Computed properties of Hf11Mo (Immm)

Hf11Mo was built from V11Mo (Immm; itself a constructed crystal) by replacing V by Hf.

Method
The geometry is from r2SCAN (our DFT code, 500 eV cutoff) under symmetry constraints. Values from the hybrid HSE06 (our DFT code), PBEsol (our DFT code) and the machine-learned potential PET-MAD-S 1.6 follow a separate relaxation.

Computing times, on virtual CPUs of a shared AMD EPYC server
Method | k-points | One run
r2SCAN (our DFT code) | 7×7×7 | 2 min on 2 CPUs
r2SCAN (VASP) | 7×7×7 | not given
PBEsol (our DFT code) | 7×7×7 | 1.8 min on 2 CPUs
r2SCAN+SOC (our DFT code) | 7×7×7 | 3.2 min on 8 CPUs
HSE12s (our DFT code) | 7×7×7 | 1.9 min on 16 CPUs
HSE06 (our DFT code) | 7×7×7 | 1.9 min on 16 CPUs
PET-MAD-S 1.6 | n/a | under 1 s on 1 CPU
One run is the wall time to compute the 12-atom cell from scratch, at fixed geometry with those k-points, plus any analysis of its bands, orbitals and charges, which differs between methods.

HSE06 tends to make a metal's bands too wide and its moments too large, so a GGA is often nearer to measurement. The density of states is a broadened average over interpolated bands, and can be 20% or more from the value at the Fermi level itself.

Structure
The crystal is orthorhombic (Immm). Its primitive cell in POSCAR format:
Hf11Mo
1.0
0 0 -4.8399
7.3837 0 0
-3.6919 -7.2916 2.4199
Hf Mo
11 1
Direct
0 0 0
0.5 0.7196 0
0.5 0.2804 0
0.6939 0.6939 0.3878
0.3061 0.3061 0.6122
0.3384 0.8384 0.6767
0.6616 0.1616 0.3233
0.8501 0.1326 0.7002
0.1499 0.8674 0.2998
0.8501 0.5676 0.7002
0.1499 0.4324 0.2998
0 0.5 0

Properties
Property | r2SCAN | HSE06 | PBEsol | PET-MAD-S 1.6
Formation energy (eV/atom) | 0.054 | 0.079 | 0.046 | 0.049
Volume per atom (Å³) | 21.71 | 22.13 | 20.97 | 21.65
Bulk modulus (GPa) | n/a | n/a | 113 | n/a
Density of states within 0.4 eV of E_F (states/eV per atom) | 1.07 | 0.81 | 1.17 | n/a
Shear modulus (GPa) | n/a | n/a | 36 | n/a
Debye temperature from elasticity (K) | n/a | n/a | 199 | n/a

It has no band gap in r2SCAN, and the states at the Fermi level are mainly Hf d. It has none in HSE12s or HSE06 either.

Stability
At 0 K, PBEsol finds no imaginary vibration at the zone centre, though PET-MAD-S 1.6 finds a vibration that is very soft or unstable. In r2SCAN it is unstable against its elements.